Relaxed structures: amorphous Nb61Si29Te10 oxide

A learned potential made each cell by melting and quenching, and DFT then relaxed it at 0 K.

A cell of the glass, with its volume free (Nb18O69Si9Te3), relaxed in r2SCAN+rVV10:
99
Lattice="11.552 0 0 0 11.552 0 0 0 11.552" pbc="T T T"
O 11.364 10.348 0.182
O 6.72 6.912 0.252
Si 10.678 2.778 0.385
Te 0.282 5.61 0.51
O 0.697 7.888 0.843
O 2.921 9.442 0.796
O 0.165 1.635 0.868
Nb 4.171 10.936 1.273
Nb 5.256 7.439 1.368
O 2.854 0.749 1.46
O 5.382 9.206 1.564
O 5.8 0.329 1.684
O 10.146 3.578 1.697
Nb 0.065 9.389 1.865
O 3.501 6.731 2.011
O 1.329 5.004 2.095
Nb 1.164 1.026 2.33
O 7.957 2.374 2.422
O 9.927 9.322 2.536
Si 2.759 5.467 2.734
O 1.105 10.719 2.675
O 3.83 4.227 2.81
Si 9.065 3.509 2.901
O 6.141 6.74 2.874
O 8.407 4.982 3.034
Nb 6.805 1.064 3.107
O 7.668 10.869 3.244
O 3.916 10.748 3.286
O 10.938 0.843 3.487
O 0.855 8.322 3.453
O 5.115 1.95 3.562
O 1.484 2.144 3.731
Si 4.72 3.459 3.953
O 6.132 4.241 4.152
Nb 7.16 5.86 4.217
Nb 8.717 9.593 4.2
O 9.762 3.133 4.308
O 2.402 5.778 4.346
O 8.061 7.884 4.349
O 4.509 8.366 4.846
O 7.37 1.425 4.921
Nb 11.243 1.94 4.921
Nb 3.799 10.093 4.977
O 10.894 6.943 5.078
O 10.57 9.695 5.117
Nb 0.479 8.625 5.217
O 3.778 3.485 5.32
O 0.639 3.648 5.548
O 5.906 6.266 5.644
O 2.028 9.75 5.612
Nb 2.231 4.484 5.715
O 8.432 5.439 5.751
O 8.155 10.396 5.767
O 5.051 10.866 6.029
Si 5.291 7.65 6.101
O 0.551 0.887 6.257
O 9.791 1.565 6.431
Te 7.933 2.277 6.515
Nb 9.855 6.36 6.472
O 6.414 8.639 6.677
O 0.624 7.82 7.15
O 4.209 7.43 7.284
Nb 6.848 10.391 7.259
O 7.174 0.816 7.44
O 2.196 5.226 7.403
O 6.051 3.397 7.532
O 10.991 5.34 7.482
O 9.334 7.717 7.673
Nb 11.235 1.095 8.036
Nb 0.898 6.444 8.358
O 0.134 2.672 8.511
O 8.173 9.852 8.475
O 5.631 10.588 8.731
O 9.588 0.687 8.993
O 8.15 2.867 9.025
Si 9.213 8.725 8.955
Nb 4.46 6.941 9.109
Nb 6.459 3.941 9.192
O 4.823 5.206 9.235
O 2.531 7.191 9.283
O 6.191 7.666 9.345
O 10.596 9.421 9.34
O 0.614 11.533 9.331
Te 5.483 0.767 9.61
O 7.58 5.486 9.715
Si 8.599 1.566 9.894
O 11.516 6.54 9.893
O 1.519 9.251 10.101
Si 0.206 10.205 10.146
O 8.657 7.891 10.233
O 7.275 0.665 10.332
Si 7.333 6.964 10.298
O 5.732 2.807 10.426
O 4.6 11.403 11.012
O 4.223 7.511 11.081
O 9.426 2.113 11.189
O 0.049 3.897 11.177
Nb 2.301 7.987 11.241
O 1.981 5.968 11.378

A cell of the glass, with its volume free (Nb18O69Si9Te3), relaxed in r2SCAN+rVV10:
99
Lattice="11.4695 0 0 0 11.4695 0 0 0 11.4695" pbc="T T T"
Nb 3.969 2.154 0.072
Nb 2.131 7.662 0.07
O 7.576 3.029 0.161
Nb 5.367 6.191 0.338
O 10.176 1.284 0.542
O 7.734 9.641 0.623
Nb 8.822 11.242 0.832
O 5.416 1.911 1.29
O 3.026 3.09 1.434
Si 6.982 2.291 1.531
O 10.237 3.855 1.54
O 5.001 7.716 1.722
O 5.479 5.016 1.813
O 7.779 0.964 1.877
O 2.322 7.707 1.942
O 9.503 10.614 2.49
O 0.615 9.879 2.623
O 7.739 5.855 2.741
O 10.199 7.78 2.692
O 7.169 3.281 2.792
Si 2.301 2.802 2.858
O 3.305 9.973 2.947
O 2.113 1.192 2.974
O 0.938 3.658 2.971
Si 6.575 4.756 2.99
Si 10.785 3.825 3.078
Te 3.805 8.027 3.122
O 3.446 5.923 3.634
Nb 1.763 10.889 3.589
Te 10.284 9.434 3.683
O 10.301 5.214 3.768
Nb 9.059 6.659 3.866
O 10.276 2.666 4.09
O 3.267 3.247 4.091
O 8.424 8.679 4.105
O 11.442 0.293 4.328
O 5.851 4.817 4.449
O 6.291 0.076 4.723
Nb 4.021 4.777 4.922
O 7.762 6.657 5.285
O 1.731 10.151 5.4
Nb 11.01 1.595 5.532
O 10.222 7.347 5.477
O 4.184 9.652 5.629
O 1.231 2.258 5.922
Nb 7.983 8.428 6.111
Nb 5.481 11.031 6.13
O 9.139 10.04 6.16
O 3.859 0.826 6.259
O 3.51 5.96 6.309
Si 2.814 9.568 6.476
O 6.458 9.296 6.58
O 3.901 3.508 6.705
O 9.607 2.578 6.768
O 10.978 0.247 6.927
O 0.838 6.179 6.878
O 2.441 8.123 7.022
Nb 2.809 2.13 7.062
Si 2.363 6.549 7.28
Nb 10.592 6.957 7.26
Si 10.226 10.346 7.303
O 9.85 5.248 7.596
O 8.75 7.729 7.646
O 11.16 9.007 7.613
O 6.407 0.32 7.743
O 3.053 10.328 7.901
Nb 9.343 3.535 8.293
O 1.499 3.582 8.325
O 2.772 1.248 8.78
O 2.573 6.077 8.82
O 9.607 10.493 8.809
O 7.554 3.484 8.943
O 11.028 7.188 9.305
O 10.127 2.342 9.463
Nb 6.465 11.275 9.527
O 7.004 9.462 9.578
Nb 2.768 10.992 9.649
O 0.955 10.445 9.695
Nb 1.974 4.469 9.794
Nb 10.801 9.38 9.857
O 4.729 10.926 10.035
O 5.575 2.114 10.151
O 9.986 4.711 10.237
Si 6.648 3.341 10.291
O 3.491 3.6 10.333
O 9.139 8.103 10.469
O 5.927 4.768 10.632
O 7.787 0.427 10.676
O 2.888 9.072 10.728
Si 7.644 8.627 10.834
O 0.843 3.209 11.012
O 1.019 5.866 11.035
Te 10.554 6.42 11.014
O 6.698 7.348 11.152
Nb 10.541 2.925 11.313
O 3.611 6.314 11.272
O 10.24 10.343 11.282
O 2.922 0.679 11.364
O 0.339 8.257 11.37

A cell of the glass, with its volume free (Nb18O67Si8Te3), relaxed in r2SCAN+rVV10:
96
Lattice="11.6691 0 0 0 11.6691 0 0 0 11.6691" pbc="T T T"
O 0.418 8.138 0.238
O 7.042 10.399 0.173
O 10.239 11.226 0.249
Nb 11.426 6.283 0.391
O 7.531 6.375 0.611
Nb 7.926 4.393 0.856
Nb 5.214 9.852 0.903
O 4.958 6.231 1.287
O 3.92 8.619 1.267
O 9.964 6.586 1.416
O 8.981 9.043 1.365
O 9.813 3.809 1.608
O 0.897 5.652 1.573
O 7.247 2.936 1.896
Nb 8.182 7.531 2.074
Nb 9.319 10.918 2.069
O 4.505 11.11 2.081
O 8.093 0.555 2.227
O 6.433 8.391 2.193
O 8.043 5.32 2.729
Nb 4.532 7.37 2.804
O 10.886 11.62 2.822
O 2.777 6.874 2.974
O 2.616 1.698 3.064
Te 9.694 4.438 3.377
O 5.442 1.264 3.501
Nb 3.782 0.422 3.63
Nb 7.248 1.948 3.584
O 0.521 3.933 3.832
O 9.031 7.563 3.769
O 11.317 9.17 3.752
O 8.741 10.198 3.774
O 2.113 10.815 3.804
Nb 1.51 5.741 3.894
O 11.447 6.596 3.853
O 4.407 8.952 3.931
O 8.954 2.85 4.071
O 3.067 4.184 4.106
O 5.284 6.217 4.132
Nb 0.35 10.926 4.228
Si 10.553 7.85 4.303
Nb 1.646 2.663 4.632
O 6.348 3.372 4.554
O 0.547 1.188 4.756
Nb 4.838 4.486 4.859
O 7.66 0.542 4.96
Si 7.909 10.609 5.107
O 6.52 9.787 5.201
Si 4.931 9.638 5.277
O 3.397 1.734 5.433
O 4.282 11.142 5.44
O 1.86 6.225 5.504
O 10.36 7.921 5.9
O 11.587 10.588 6.058
O 1.419 3.357 6.413
O 8.725 10.018 6.401
O 4.448 8.753 6.529
O 4.689 4.557 6.566
Si 9.484 8.713 6.996
Nb 3.469 0.773 7.118
O 1.785 8.842 7.246
O 2.015 11.467 7.298
Si 3.297 8.376 7.573
O 8.566 7.606 7.768
Nb 0.489 10.155 7.834
O 3.375 6.82 7.914
Si 1.667 3.3 8.011
O 10.561 9.194 8.115
O 2.866 2.194 8.199
O 9.707 4.735 8.381
O 4.655 11.599 8.363
O 0.257 2.944 8.746
O 2.172 4.648 8.721
O 11.419 11.641 8.907
O 3.709 9.168 8.963
Nb 8.773 6.263 9.14
O 6.307 9.803 9.093
Si 2.873 5.989 9.188
Si 4.787 10.325 9.359
O 8.603 10.821 9.647
O 7.002 6.279 9.692
O 1.058 9.666 9.74
Nb 10.459 3.679 9.765
O 1.741 6.887 10.023
Nb 10.055 0.109 10.179
O 9.731 1.949 10.218
O 4.112 5.808 10.208
O 9.922 6.953 10.293
Te 7.503 9.216 10.436
O 8.882 4.412 10.833
O 11.532 4.694 10.854
Te 1.948 8.59 10.932
O 4.48 10.599 10.934
Nb 5.687 6.123 11.218
O 5.879 8.204 11.167
O 6.282 4.347 11.503

A cell of the glass, with its volume free (Nb18O69Si9Te3), relaxed in r2SCAN+rVV10:
99
Lattice="11.2793 0 0 0 11.2793 0 0 0 11.2793" pbc="T T T"
Nb 10.597 5.403 0.057
O 8.472 9.125 0.086
O 2.688 8.02 0.236
Te 5.572 3.584 0.279
O 0.797 3.978 0.383
O 4.443 10.052 0.518
O 9.392 6.742 0.619
Si 2.901 9.578 0.592
O 7.262 2.891 0.982
O 9.694 4.032 1.02
O 0.646 6.396 1.122
Nb 2.238 3.246 1.175
O 3.011 5.139 1.318
Si 8.703 8.033 1.299
O 1.6 1.417 1.415
O 4.459 2.638 1.526
O 5.624 5.033 1.494
Nb 5.218 0.482 1.648
Nb 2.381 6.814 1.678
O 7.2 7.658 1.762
O 1.985 9.987 1.845
Si 8.459 3.566 1.909
O 6.347 10.236 2.044
Si 1.315 0.111 2.355
O 4.232 7.909 2.393
O 9.583 8.59 2.533
O 11.025 10.921 2.476
O 3.847 0.275 2.636
O 7.91 4.853 2.705
Nb 5.886 8.558 2.803
O 8.943 2.444 2.997
O 6.318 1.382 3.131
O 1.907 3.608 3.148
Nb 6.118 5.122 3.393
O 1.824 7.247 3.432
O 8.452 10.83 3.72
O 1.696 0.483 3.894
Nb 10.165 9.903 3.86
Nb 7.883 1.267 4.031
O 4.289 4.688 4
O 6.232 6.795 3.973
O 6.289 9.296 4.508
O 0.594 9.341 4.734
Te 2.762 3.943 4.793
O 6.87 4.07 4.869
O 10.527 0.185 5.077
O 10.766 6.74 5.125
Nb 1.27 7.409 5.237
O 9.19 8.767 5.34
O 1.977 5.527 5.42
Nb 1.062 0.095 5.615
Te 8.867 6.976 5.671
O 7.578 1.721 5.806
O 4.974 2.291 6.043
O 2.782 8.253 6.076
Si 6.476 9.183 6.107
O 2.856 0.689 6.341
O 0.554 1.914 6.404
Nb 6.295 3.569 6.587
O 7.095 7.738 6.598
O 4.999 9.406 6.681
O 7.318 10.436 6.724
O 5.166 4.977 6.942
Si 4.007 1.511 7.124
O 0.656 7.654 7.236
O 0.787 10.374 7.246
Si 3.722 8.694 7.328
O 9.872 3.864 7.512
O 9.517 6.513 7.582
Nb 7.567 0.766 7.738
O 9.367 1.171 7.659
O 7.478 5.02 7.773
Nb 10.906 2.303 7.907
O 3.52 2.892 7.931
O 5.006 0.593 8.076
O 6.86 2.498 8.122
O 4.281 7.379 8.114
Si 9.031 5.044 8.261
Nb 5.787 6.266 8.402
O 3.093 9.748 8.4
O 9.244 8.897 8.638
Nb 10.909 7.832 8.683
O 1.052 3.201 8.877
Nb 1.231 10.744 9.027
O 2.627 0.987 9.115
O 0.014 0.842 9.247
Si 2.536 2.634 9.2
O 7.045 7.461 9.338
O 7.732 11.152 9.368
O 5.711 9.688 9.535
Nb 7.71 9.197 9.661
O 9.33 4.911 9.824
O 5.283 5.383 9.808
O 0.059 6.415 9.764
O 0.392 9.223 9.763
Nb 4.395 10.937 9.765
O 3.071 3.117 10.641
O 2.473 10.532 10.631
O 5.146 0.972 10.909

A cell of the glass, with its volume free (Nb18O67Si8Te3), relaxed in r2SCAN+rVV10:
96
Lattice="11.2208 0 0 0 11.2208 0 0 0 11.2208" pbc="T T T"
O 5.053 0.37 0.266
O 8.618 8.959 0.263
O 2.664 10.503 0.734
Nb 4.662 2.331 0.793
O 0.168 8.953 0.833
O 7.837 0.309 0.891
Te 9.893 7.857 1.082
O 1.052 1.638 1.219
Si 0.96 3.269 1.234
Nb 0.703 10.929 1.177
Si 9.188 3.782 1.474
O 10.761 3.84 1.749
O 4.413 9.045 1.67
O 10.228 0.093 1.972
O 5.034 3.752 2.012
Si 8.777 0.778 2.104
O 3.701 1.321 2.144
O 8.677 2.393 2.112
O 2.008 4.01 2.213
O 8.491 5.026 2.276
O 6.334 7.125 2.428
Nb 3.479 10.73 2.619
O 1.512 10.5 2.933
O 3.694 6.336 3.205
Nb 7.265 5.894 3.411
Nb 4.628 7.832 3.376
O 5.367 10.666 3.384
O 1.035 6.549 3.477
O 8.32 0.27 3.604
Si 5.09 3.479 3.627
O 5.73 2.004 3.809
O 10.329 8.711 3.805
Nb 2.16 4.878 3.959
O 3.349 9.065 4.034
O 6.182 4.581 4.174
O 3.664 3.678 4.319
O 3.131 0.296 4.457
Nb 6.483 0.398 4.501
O 8.195 6.763 4.695
Te 11.16 7.291 4.816
O 7.422 9.587 4.795
O 0.79 4.235 4.956
O 5.664 7.655 4.994
Nb 9.321 9.999 5.011
Nb 2.129 10.255 5.323
O 11.194 10.838 5.351
O 1.184 8.468 5.531
O 7.456 1.892 5.692
O 2.868 5.785 5.666
O 9.118 4.096 5.992
O 11.037 2.144 6.09
Nb 7.275 8.042 6.11
O 9.238 8.511 6.166
O 5.999 0.017 6.255
Si 7.876 3.211 6.528
O 8.841 11.087 6.458
Si 0.226 0.695 6.598
O 1.823 0.37 6.726
O 3.363 9.506 6.706
O 6.523 4.03 6.83
Nb 10.88 3.932 6.866
O 0.801 5.339 7.21
O 6.966 6.539 7.168
Nb 7.39 0.693 7.531
Nb 2.787 5.577 7.471
O 7.159 9.153 7.703
O 8.273 2.375 7.902
Si 6.233 5.247 7.852
O 4.668 5.55 7.921
O 10.82 0.293 8.03
O 2.454 7.211 8.222
O 2.678 3.863 8.443
O 9.679 4.988 8.366
Nb 2.887 9.091 8.44
O 0.161 3.025 8.458
O 1.11 9.481 8.702
O 5.986 1.034 8.776
O 9.834 9.272 9.106
Si 11.03 10.366 9.139
O 6.97 4.919 9.264
O 8.155 11.201 9.299
Te 1.761 2.625 9.489
O 7.968 7.225 9.544
Nb 8 9.035 9.542
O 3.539 10.572 9.474
Nb 8.757 5.396 9.819
O 3.985 8.205 9.968
O 6.285 9.761 10.396
Nb 6.746 0.658 10.544
O 0.133 11.102 10.535
O 3.496 2.829 10.768
O 1.057 3.739 10.868
O 10.019 6.534 10.952
Nb 4.367 9.68 10.98
O 6.392 2.422 11.132
O 8.87 3.983 11.122

A cell of the glass, with its volume free (Nb18O69Si9Te3), relaxed in r2SCAN+rVV10:
99
Lattice="11.5597 0 0 0 11.5597 0 0 0 11.5597" pbc="T T T"
O 2.827 2.339 0.134
O 1.08 9.041 0.134
O 1.371 4.465 0.528
Nb 11.492 3.193 0.582
Nb 5.222 7.161 0.837
O 3.292 7.825 0.77
O 5.167 3.421 0.888
O 9.902 2.196 1.143
O 11.204 11.105 1.085
Nb 7.473 9.687 1.373
O 4 0.701 1.738
O 8.415 4.999 1.675
O 8.376 11.521 1.684
Nb 3.91 2.63 1.847
O 6.516 7.926 1.834
Nb 10.001 0.576 2.131
O 0.839 2.233 2.083
O 5.835 10.385 2.112
O 4.559 5.976 2.224
O 11.004 4.342 2.424
O 8.854 9.075 2.423
O 3.185 9.881 2.434
Si 4.398 10.942 2.595
O 2.815 4.006 2.782
O 0.081 8.758 2.919
O 2.113 6.544 2.965
Nb 2.008 8.472 3.035
Nb 9.284 4.712 3.229
Si 3.33 5.501 3.155
O 4.733 2.386 3.603
O 10.153 11.008 3.724
O 10.417 1.879 3.754
Nb 0.28 2.985 3.774
O 8.1 3.422 4.049
Te 10.157 9.177 4.042
O 4.563 11.373 4.162
O 9.238 6.219 4.271
O 3.862 5.508 4.724
O 2.391 8.592 4.683
Si 4.92 1.268 4.761
O 10.8 4.313 4.941
O 1.531 2.515 5.098
O 6.45 1.377 5.302
O 11.48 9.736 5.461
Nb 7.481 2.946 5.736
O 3.901 1.528 6.025
O 5.781 3.764 6.13
Nb 10.088 5.736 6.147
O 11.39 7.17 6.146
O 6.166 6.378 6.286
Nb 4.693 5.312 6.38
O 8.306 4.622 6.543
O 8.705 1.874 6.694
Si 0.154 8.712 6.657
Nb 2.476 2.455 6.821
O 8.872 7.057 6.926
O 3.138 4.108 7.08
O 1.706 8.716 7.225
O 0.543 2.547 7.53
O 3.824 6.828 7.455
O 10.804 4.986 7.721
Nb 7.48 6.153 7.797
O 10.806 9.095 7.936
O 9.92 0.059 8.25
Si 8.954 1.362 8.226
Te 2.209 7.22 8.256
O 2.698 1.652 8.557
O 5.828 4.904 8.605
O 6.658 7.58 8.733
Nb 11.336 3.51 8.844
Si 9.918 10.099 8.839
O 5.782 10.518 8.799
O 7.51 1.119 8.903
O 8.4 9.619 8.899
O 9.689 2.582 8.992
O 8.552 5.518 9.184
O 1.36 4.483 9.431
O 2.825 8.414 9.64
Nb 6.735 9.133 9.777
Nb 5.978 0.491 9.875
O 5.284 2.394 9.906
Nb 5.533 4.201 10.337
O 10.576 10.062 10.322
Nb 2.592 1.112 10.357
O 4.089 0.099 10.466
O 0.373 2.356 10.531
O 3.679 4.965 10.607
O 1.285 11.353 10.59
O 7.433 3.873 10.837
Si 2.068 5.063 10.771
O 1.535 6.616 10.796
O 10.273 4.403 11.045
O 5.406 8.564 11
Te 8.579 5.353 11.158
Si 2.234 8.037 11.151
O 6.777 11.102 11.176
O 6.101 5.927 11.324
O 7.973 8.873 11.334
Si 0.226 10.378 11.319
